Relaxed structures from a DFT study of chd adsorbed on N/Ti-terminated TiN(100)

They can include metastable forms and reference structures, such as a clean host or a free molecule. Learned potentials proposed many of the starting structures, and made any amorphous part.

A slab (C6H8N48Ti48), relaxed in rev-vdW-DF2 with the first 48 atoms held:
110
Lattice="10.7848 0 0 -4.148 9.9552 0 0 0 25" pbc="T T F"
N 0.01 0 6
Ti 2.084 0.415 6
N 4.158 0.83 6
Ti 6.232 1.244 6
N 8.306 1.659 6
Ti -0.405 2.074 6
N 1.669 2.489 6
Ti 3.743 2.904 6
N 5.817 3.318 6
Ti 7.891 3.733 6
N -0.82 4.148 6
Ti 1.254 4.563 6
N 3.328 4.978 6
Ti 5.402 5.392 6
N 7.476 5.807 6
Ti -1.234 6.222 6
N 0.84 6.637 6
Ti 2.914 7.052 6
N 4.988 7.466 6
Ti 7.062 7.881 6
N -1.649 8.296 6
Ti 0.425 8.711 6
N 2.499 9.126 6
Ti 4.573 9.54 6
Ti 0.01 0 8.115
N 2.084 0.415 8.115
Ti 4.158 0.83 8.115
N 6.232 1.244 8.115
Ti 8.306 1.659 8.115
N -0.405 2.074 8.115
Ti 1.669 2.489 8.115
N 3.743 2.904 8.115
Ti 5.817 3.318 8.115
N 7.891 3.733 8.115
Ti -0.82 4.148 8.115
N 1.254 4.563 8.115
Ti 3.328 4.978 8.115
N 5.402 5.392 8.115
Ti 7.476 5.807 8.115
N -1.234 6.222 8.115
Ti 0.84 6.637 8.115
N 2.914 7.052 8.115
Ti 4.988 7.466 8.115
N 7.062 7.881 8.115
Ti -1.649 8.296 8.115
N 0.425 8.711 8.115
Ti 2.499 9.126 8.115
N 4.573 9.54 8.115
Ti 2.089 0.422 10.217
N 4.16 0.83 10.24
Ti 6.232 1.236 10.22
N 8.307 1.659 10.245
Ti -0.404 2.084 10.218
N 1.669 2.49 10.24
Ti 3.741 2.9 10.223
N 5.818 3.32 10.237
Ti 7.892 3.757 10.236
N -0.822 4.151 10.244
Ti 1.246 4.559 10.22
N 3.33 4.979 10.237
Ti 5.415 5.412 10.227
N 7.474 5.807 10.248
Ti -1.254 6.212 10.229
N 0.839 6.637 10.245
Ti 2.935 7.061 10.236
N 4.988 7.464 10.248
Ti 7.044 7.854 10.246
N -1.651 8.296 10.24
Ti 0.434 8.716 10.218
N 2.502 9.124 10.244
Ti 4.571 9.519 10.228
N -4.138 9.954 10.24
Ti 0.015 0.008 12.226
Ti 4.159 0.831 12.235
Ti 8.307 1.661 12.234
Ti 1.67 2.49 12.235
Ti 5.815 3.312 12.227
Ti -0.816 4.149 12.239
Ti 3.323 4.973 12.226
Ti 0.841 6.638 12.234
Ti -1.644 8.303 12.226
Ti 2.498 9.129 12.239
N 5.395 5.382 12.347
Ti 7.465 5.799 12.31
Ti 4.987 7.456 12.31
N 7.085 7.915 12.345
N 2.086 0.417 12.386
N 6.233 1.244 12.388
N -0.403 2.075 12.387
N 3.743 2.904 12.39
N 7.894 3.716 12.383
N 1.254 4.564 12.388
N -1.231 6.226 12.397
N 2.897 7.048 12.383
N 0.425 8.713 12.387
N 4.575 9.546 12.397
H 5.55 3.637 14.67
H 3.658 4.961 14.658
C 7.067 6.551 14.933
H -2.741 7.035 14.877
C 5.869 7.386 14.931
H 5.989 8.47 14.875
H 7.894 4.598 15.11
C 6.985 5.204 15.071
C 4.632 6.847 15.066
H 3.752 7.493 15.108
C 5.688 4.499 15.357
C 4.416 5.386 15.351
H 5.794 4.013 16.344
H 3.915 5.317 16.334

A slab (C6H8N48Ti48), relaxed in rev-vdW-DF2 with the first 48 atoms held:
110
Lattice="10.7848 0 0 -4.148 9.9552 0 0 0 25" pbc="T T F"
N 0.01 0 6
Ti 2.084 0.415 6
N 4.158 0.83 6
Ti 6.232 1.244 6
N 8.306 1.659 6
Ti -0.405 2.074 6
N 1.669 2.489 6
Ti 3.743 2.904 6
N 5.817 3.318 6
Ti 7.891 3.733 6
N -0.82 4.148 6
Ti 1.254 4.563 6
N 3.328 4.978 6
Ti 5.402 5.392 6
N 7.476 5.807 6
Ti -1.234 6.222 6
N 0.84 6.637 6
Ti 2.914 7.052 6
N 4.988 7.466 6
Ti 7.062 7.881 6
N -1.649 8.296 6
Ti 0.425 8.711 6
N 2.499 9.126 6
Ti 4.573 9.54 6
Ti 0.01 0 8.115
N 2.084 0.415 8.115
Ti 4.158 0.83 8.115
N 6.232 1.244 8.115
Ti 8.306 1.659 8.115
N -0.405 2.074 8.115
Ti 1.669 2.489 8.115
N 3.743 2.904 8.115
Ti 5.817 3.318 8.115
N 7.891 3.733 8.115
Ti -0.82 4.148 8.115
N 1.254 4.563 8.115
Ti 3.328 4.978 8.115
N 5.402 5.392 8.115
Ti 7.476 5.807 8.115
N -1.234 6.222 8.115
Ti 0.84 6.637 8.115
N 2.914 7.052 8.115
Ti 4.988 7.466 8.115
N 7.062 7.881 8.115
Ti -1.649 8.296 8.115
N 0.425 8.711 8.115
Ti 2.499 9.126 8.115
N 4.573 9.54 8.115
Ti 2.086 0.418 10.223
N 4.159 0.828 10.24
Ti 6.231 1.234 10.218
N 8.305 1.659 10.245
Ti -0.404 2.083 10.22
N 1.667 2.489 10.24
Ti 3.738 2.896 10.217
N 5.817 3.32 10.24
Ti 7.893 3.755 10.229
N -0.823 4.149 10.244
Ti 1.245 4.558 10.218
N 3.33 4.978 10.24
Ti 5.42 5.419 10.246
N 7.475 5.809 10.248
Ti -1.256 6.212 10.236
N 0.84 6.636 10.245
Ti 2.933 7.061 10.228
N 4.99 7.466 10.248
Ti 7.048 7.862 10.227
N -1.651 8.294 10.237
Ti 0.433 8.714 10.22
N 2.501 9.123 10.244
Ti 4.572 9.517 10.236
N -4.139 9.953 10.237
Ti 0.012 0.007 12.226
Ti 4.158 0.828 12.235
Ti 8.305 1.657 12.234
Ti 1.668 2.488 12.235
Ti 5.812 3.311 12.226
Ti -0.819 4.145 12.239
Ti 3.323 4.97 12.226
Ti 0.839 6.635 12.234
Ti -1.644 8.301 12.227
Ti 2.495 9.125 12.239
N 5.38 5.359 12.345
Ti 7.479 5.82 12.309
Ti 4.997 7.472 12.31
N 7.068 7.892 12.347
N 2.084 0.415 12.39
N 6.23 1.243 12.387
N -0.406 2.075 12.388
N 3.741 2.901 12.386
N 7.889 3.728 12.397
N 1.254 4.561 12.387
N -1.218 6.226 12.383
N 2.91 7.047 12.397
N 0.425 8.71 12.388
N 4.57 9.557 12.383
H -2.037 8.403 14.67
H -3.977 9.657 14.663
H 6.544 4.811 14.877
C 6.624 5.899 14.934
H 4.44 6.172 14.874
C 5.398 6.692 14.931
H -2.041 5.87 15.114
C 7.84 6.483 15.073
C 5.431 8.041 15.066
H 4.5 8.612 15.107
C -2.782 7.951 15.358
C 6.701 8.793 15.354
H -2.291 8.037 16.345
H 6.575 9.281 16.338

A slab (C6H8N48Ti48), relaxed in rev-vdW-DF2 with the first 48 atoms held:
110
Lattice="10.7848 0 0 -4.148 9.9552 0 0 0 25" pbc="T T F"
N 0.01 0 6
Ti 2.084 0.415 6
N 4.158 0.83 6
Ti 6.232 1.244 6
N 8.306 1.659 6
Ti -0.405 2.074 6
N 1.669 2.489 6
Ti 3.743 2.904 6
N 5.817 3.318 6
Ti 7.891 3.733 6
N -0.82 4.148 6
Ti 1.254 4.563 6
N 3.328 4.978 6
Ti 5.402 5.392 6
N 7.476 5.807 6
Ti -1.234 6.222 6
N 0.84 6.637 6
Ti 2.914 7.052 6
N 4.988 7.466 6
Ti 7.062 7.881 6
N -1.649 8.296 6
Ti 0.425 8.711 6
N 2.499 9.126 6
Ti 4.573 9.54 6
Ti 0.01 0 8.115
N 2.084 0.415 8.115
Ti 4.158 0.83 8.115
N 6.232 1.244 8.115
Ti 8.306 1.659 8.115
N -0.405 2.074 8.115
Ti 1.669 2.489 8.115
N 3.743 2.904 8.115
Ti 5.817 3.318 8.115
N 7.891 3.733 8.115
Ti -0.82 4.148 8.115
N 1.254 4.563 8.115
Ti 3.328 4.978 8.115
N 5.402 5.392 8.115
Ti 7.476 5.807 8.115
N -1.234 6.222 8.115
Ti 0.84 6.637 8.115
N 2.914 7.052 8.115
Ti 4.988 7.466 8.115
N 7.062 7.881 8.115
Ti -1.649 8.296 8.115
N 0.425 8.711 8.115
Ti 2.499 9.126 8.115
N 4.573 9.54 8.115
Ti 2.085 0.421 10.22
N 4.159 0.831 10.242
Ti 6.231 1.241 10.221
N 8.305 1.662 10.243
Ti -0.405 2.082 10.218
N 1.669 2.491 10.242
Ti 3.743 2.903 10.223
N 5.817 3.318 10.237
Ti 7.888 3.756 10.24
N -0.822 4.15 10.244
Ti 1.249 4.56 10.22
N 3.33 4.979 10.242
Ti 5.42 5.399 10.228
Ti -1.254 6.215 10.233
N 0.837 6.636 10.245
Ti 2.92 7.056 10.221
N 4.99 7.465 10.245
Ti 7.061 7.858 10.237
N -1.649 8.296 10.243
Ti 0.43 8.714 10.22
N 2.5 9.126 10.242
Ti 4.571 9.531 10.22
N -4.138 9.953 10.243
N 7.477 5.806 10.252
Ti 0.009 0.004 12.232
Ti 4.16 0.83 12.235
Ti 8.304 1.659 12.234
Ti 1.67 2.49 12.236
Ti 5.813 3.323 12.237
Ti -0.814 4.147 12.235
Ti 3.326 4.98 12.234
Ti 0.842 6.638 12.235
Ti 4.984 7.461 12.245
Ti -1.645 8.302 12.232
Ti 2.501 9.125 12.237
N 5.394 5.384 12.349
Ti 7.466 5.802 12.333
N 2.085 0.417 12.388
N 6.232 1.24 12.386
N -0.405 2.075 12.388
N 3.74 2.905 12.386
N 7.892 3.713 12.373
N 1.254 4.565 12.389
N -1.224 6.231 12.387
N 2.912 7.051 12.389
N 7.063 7.906 12.363
N 0.426 8.713 12.387
N 4.573 9.542 12.391
H 5.411 3.42 14.505
H 7.506 7.363 14.797
H -1.899 5.336 14.914
C 7.803 5.265 15.044
C 7.043 6.397 15
H 7.71 3.111 15.115
C 5.634 6.367 15.359
H 5.095 7.317 15.435
C 5.708 3.884 15.479
C 7.237 3.986 15.592
C 4.998 5.2 15.608
H 3.935 5.191 15.863
H 5.323 3.16 16.215
H 7.526 3.94 16.661

A slab (C6H8N48Ti48), relaxed in rev-vdW-DF2 with the first 48 atoms held:
110
Lattice="10.7848 0 0 -4.148 9.9552 0 0 0 25" pbc="T T F"
N 0.01 0 6
Ti 2.084 0.415 6
N 4.158 0.83 6
Ti 6.232 1.244 6
N 8.306 1.659 6
Ti -0.405 2.074 6
N 1.669 2.489 6
Ti 3.743 2.904 6
N 5.817 3.318 6
Ti 7.891 3.733 6
N -0.82 4.148 6
Ti 1.254 4.563 6
N 3.328 4.978 6
Ti 5.402 5.392 6
N 7.476 5.807 6
Ti -1.234 6.222 6
N 0.84 6.637 6
Ti 2.914 7.052 6
N 4.988 7.466 6
Ti 7.062 7.881 6
N -1.649 8.296 6
Ti 0.425 8.711 6
N 2.499 9.126 6
Ti 4.573 9.54 6
Ti 0.01 0 8.115
N 2.084 0.415 8.115
Ti 4.158 0.83 8.115
N 6.232 1.244 8.115
Ti 8.306 1.659 8.115
N -0.405 2.074 8.115
Ti 1.669 2.489 8.115
N 3.743 2.904 8.115
Ti 5.817 3.318 8.115
N 7.891 3.733 8.115
Ti -0.82 4.148 8.115
N 1.254 4.563 8.115
Ti 3.328 4.978 8.115
N 5.402 5.392 8.115
Ti 7.476 5.807 8.115
N -1.234 6.222 8.115
Ti 0.84 6.637 8.115
N 2.914 7.052 8.115
Ti 4.988 7.466 8.115
N 7.062 7.881 8.115
Ti -1.649 8.296 8.115
N 0.425 8.711 8.115
Ti 2.499 9.126 8.115
N 4.573 9.54 8.115
Ti 2.089 0.422 10.217
N 4.16 0.83 10.24
Ti 6.232 1.236 10.22
N 8.307 1.659 10.245
Ti -0.404 2.084 10.218
N 1.669 2.49 10.24
Ti 3.741 2.9 10.223
N 5.818 3.32 10.237
Ti 7.892 3.757 10.237
N -0.822 4.151 10.244
Ti 1.247 4.559 10.22
N 3.33 4.979 10.237
Ti 5.416 5.412 10.227
N 7.474 5.807 10.248
Ti -1.254 6.212 10.228
N 0.839 6.637 10.245
Ti 2.935 7.061 10.236
N 4.989 7.464 10.248
Ti 7.044 7.854 10.247
N -1.651 8.296 10.24
Ti 0.434 8.716 10.218
N 2.502 9.124 10.244
Ti 4.571 9.519 10.228
N -4.138 9.954 10.24
Ti 0.015 0.007 12.226
Ti 4.159 0.831 12.235
Ti 8.307 1.661 12.234
Ti 1.67 2.49 12.235
Ti 5.816 3.311 12.226
Ti -0.816 4.149 12.239
Ti 3.323 4.973 12.227
Ti 0.841 6.639 12.234
Ti -1.644 8.304 12.226
Ti 2.498 9.129 12.239
N 5.396 5.382 12.348
Ti 7.467 5.802 12.31
Ti 4.985 7.453 12.308
N 7.083 7.915 12.345
N 2.086 0.417 12.386
N 6.233 1.244 12.388
N -0.403 2.075 12.387
N 3.744 2.904 12.391
N 7.894 3.716 12.383
N 1.254 4.564 12.388
N -1.23 6.226 12.397
N 2.898 7.048 12.384
N 0.425 8.713 12.387
N 4.575 9.545 12.397
H 5.689 3.608 14.664
H 3.741 4.846 14.672
C 7.074 6.587 14.929
H -2.758 7.115 14.869
C 5.841 7.369 14.939
H 5.91 8.458 14.882
H 7.99 4.674 15.097
C 7.054 5.237 15.061
C 4.631 6.774 15.082
H 3.722 7.379 15.126
C 5.791 4.473 15.353
C 4.481 5.304 15.362
H 5.926 3.987 16.337
H 3.992 5.21 16.349
